Relaxed point defects in Pd2TiIn (Fm-3m)

Each is one defect in a periodic cell, named by the atoms that it adds and removes. Nearby atoms may have rearranged, and its site needn't be the most stable one. Unless it was free, the lattice is the bulk crystal's, which may come from another functional.

One Pd vacancy (In16Pd31Ti16), relaxed in r2SCAN:
63
Lattice="-6.4013 6.4013 -6.4013 6.4013 6.4013 -6.4013 6.4013 -6.4013 -6.4013" pbc="T T T"
Pd 4.804 4.804 -17.584
In 3.203 3.203 -15.993
Ti 6.396 3.202 -15.998
Ti 3.202 6.396 -15.998
Pd 4.842 4.842 -14.444
Pd 7.982 4.804 -14.406
Pd 4.804 7.982 -14.406
Ti 0.003 0.003 -12.8
Ti 3.198 3.198 -12.8
In 6.391 3.203 -12.805
In 3.203 6.391 -12.805
Ti 6.396 6.396 -12.804
In 3.125 0.076 -12.727
In 0.076 3.125 -12.727
Pd 4.801 1.6 -11.202
Pd 8.002 1.6 -11.202
Pd 1.6 4.801 -11.202
Pd 4.798 4.798 -11.183
Pd 1.6 8.002 -11.202
In 0.076 0.076 -9.678
In 3.125 3.125 -9.678
In 3.203 -3.19 -9.599
Ti 6.396 -3.195 -9.601
Ti 3.198 0.003 -9.605
In 6.391 -0.003 -9.599
In -3.19 3.203 -9.599
Ti 0.003 3.198 -9.605
Ti 6.4 3.206 -9.597
Ti -3.195 6.396 -9.601
In -0.003 6.391 -9.599
Ti 3.206 6.4 -9.597
In 6.399 6.399 -9.592
Pd 4.804 -4.782 -7.999
Pd 4.842 -1.642 -7.96
Pd 7.982 -1.603 -7.999
Pd 1.6 1.6 -8.002
Pd 4.798 1.62 -8.004
Pd 8.002 1.6 -8.002
Pd -4.782 4.804 -7.999
Pd -1.642 4.842 -7.96
Pd 1.62 4.798 -8.004
Pd 4.76 4.76 -8.043
Pd -1.603 7.982 -7.999
Pd 1.6 8.002 -8.002
Ti 3.202 -3.195 -6.407
In 3.203 -0.003 -6.412
Ti 6.396 -0.001 -6.407
Ti -3.195 3.202 -6.407
In -0.003 3.203 -6.412
Ti 3.206 3.206 -6.402
In 6.399 3.211 -6.404
Ti -0.001 6.396 -6.407
In 3.211 6.399 -6.404
Pd 4.801 -4.801 -4.801
Pd 1.6 -1.6 -4.801
Pd 4.804 -1.603 -4.82
Pd -1.6 1.6 -4.801
Pd 1.6 1.6 -4.801
Pd 4.801 1.6 -4.801
Pd -4.801 4.801 -4.801
Pd -1.603 4.804 -4.82
Pd 1.6 4.801 -4.801
Pd 1.6 1.6 -1.6

One Ti vacancy (In16Pd32Ti15), relaxed in r2SCAN:
63
Lattice="-6.4013 6.4013 -6.4013 6.4013 6.4013 -6.4013 6.4013 -6.4013 -6.4013" pbc="T T T"
Pd 4.827 4.827 -14.427
Ti 3.201 3.201 -12.803
In 6.401 3.201 -12.803
In 3.201 6.401 -12.803
Pd 4.777 1.574 -11.228
Pd 8.025 1.574 -11.228
Pd 1.574 4.777 -11.228
Pd 4.827 4.827 -11.179
Pd 1.574 8.025 -11.228
Pd 1.677 1.677 -11.126
In 0 0 -9.721
Ti 3.201 0 -9.601
In 6.401 0 -9.602
Ti 9.601 0 -9.601
Ti 0 3.201 -9.601
In 3.201 3.201 -9.602
Ti 6.401 3.2 -9.603
In 0 6.401 -9.602
Ti 3.2 6.401 -9.603
Ti 0 9.601 -9.601
Pd 4.725 4.725 -8.078
Pd 1.574 -1.574 -8.025
Pd 4.827 -1.624 -7.976
Pd 7.976 -1.624 -7.976
Pd -1.574 1.574 -8.025
Pd 1.574 1.574 -8.025
Pd 4.827 1.624 -7.976
Pd 7.976 1.624 -7.976
Pd -1.624 4.827 -7.976
Pd 1.624 4.827 -7.976
Pd -1.624 7.976 -7.976
Pd 1.624 7.976 -7.976
In 6.401 -3.32 -6.401
Ti 3.2 -3.2 -6.401
Ti 0 0 -6.401
In 3.201 0 -6.401
Ti 6.401 0 -6.401
Ti -3.2 3.2 -6.401
In 0 3.201 -6.401
Ti 3.2 3.2 -6.401
In 6.401 3.32 -6.401
In -3.32 6.401 -6.401
Ti 0 6.401 -6.401
In 3.32 6.401 -6.401
Pd 1.574 -1.574 -4.777
Pd 4.827 -1.624 -4.827
Pd -1.574 1.574 -4.777
Pd 1.574 1.574 -4.777
Pd 4.827 1.624 -4.827
Pd -1.624 4.827 -4.827
Pd 1.624 4.827 -4.827
Pd 4.725 -4.725 -4.725
Pd -4.725 4.725 -4.725
Pd 4.725 4.725 -4.725
In 3.201 -3.201 -3.201
Ti 3.201 0 -3.201
In -3.201 3.201 -3.201
Ti 0 3.201 -3.201
In 3.201 3.201 -3.201
In 0 0 -3.081
Pd 1.677 -1.677 -1.677
Pd -1.677 1.677 -1.677
Pd 1.677 1.677 -1.677

One In vacancy (In15Pd32Ti16), relaxed in r2SCAN:
63
Lattice="-6.4013 6.4013 -6.4013 6.4013 6.4013 -6.4013 6.4013 -6.4013 -6.4013" pbc="T T T"
Pd 4.838 4.838 -17.57
Pd 7.965 1.635 -14.366
Pd 4.838 4.838 -14.437
Pd 7.965 4.767 -14.366
Pd 1.635 7.965 -14.366
Pd 4.767 7.965 -14.366
Ti 3.201 3.201 -12.808
In 3.201 0.065 -12.738
In 0.065 3.201 -12.738
In 6.337 3.201 -12.738
In 3.201 6.337 -12.738
Pd 7.965 -1.564 -11.168
Pd 8.036 1.564 -11.239
Pd 11.168 1.564 -11.239
Pd -1.564 7.965 -11.168
Pd 1.564 8.036 -11.239
Pd 1.564 11.168 -11.239
Pd 1.763 1.763 -11.039
Pd 4.638 1.763 -11.039
Pd 1.763 4.638 -11.039
Pd 4.638 4.638 -11.039
Ti 3.201 -0.005 -9.602
Ti 9.602 0 -9.602
In 0.065 0.065 -9.602
In 6.337 0.065 -9.602
Ti -0.005 3.201 -9.602
Ti 6.406 3.201 -9.602
In 0.065 6.337 -9.602
In 6.337 6.337 -9.602
Ti 3.201 6.406 -9.602
Ti 0 9.602 -9.602
Pd 1.763 1.763 -8.165
Pd 4.638 1.763 -8.165
Pd 1.763 4.638 -8.165
Pd 4.638 4.638 -8.165
Pd 4.838 -4.767 -7.965
Pd 4.838 -1.635 -7.965
Pd 7.965 -1.564 -8.036
Pd -4.767 4.838 -7.965
Pd -1.635 4.838 -7.965
Pd -1.564 7.965 -8.036
In 3.201 0.065 -6.466
In 0.065 3.201 -6.466
In 6.337 3.201 -6.466
In 3.201 6.337 -6.466
Ti 3.201 -3.201 -6.401
Ti 0 0 -6.401
Ti 6.401 0 -6.401
Ti -3.201 3.201 -6.401
Ti 3.201 3.201 -6.396
Ti 0 6.401 -6.401
Pd 1.635 -1.564 -4.838
Pd 4.767 -1.564 -4.838
Pd -1.564 1.635 -4.838
Pd 1.564 1.564 -4.767
Pd -1.564 4.767 -4.838
In 3.201 -3.201 -3.201
Ti 3.201 0 -3.201
In -3.201 3.201 -3.201
Ti 0 3.201 -3.201
In 3.201 3.201 -3.201
Pd 1.564 1.564 -1.635
Ti 0 0 0
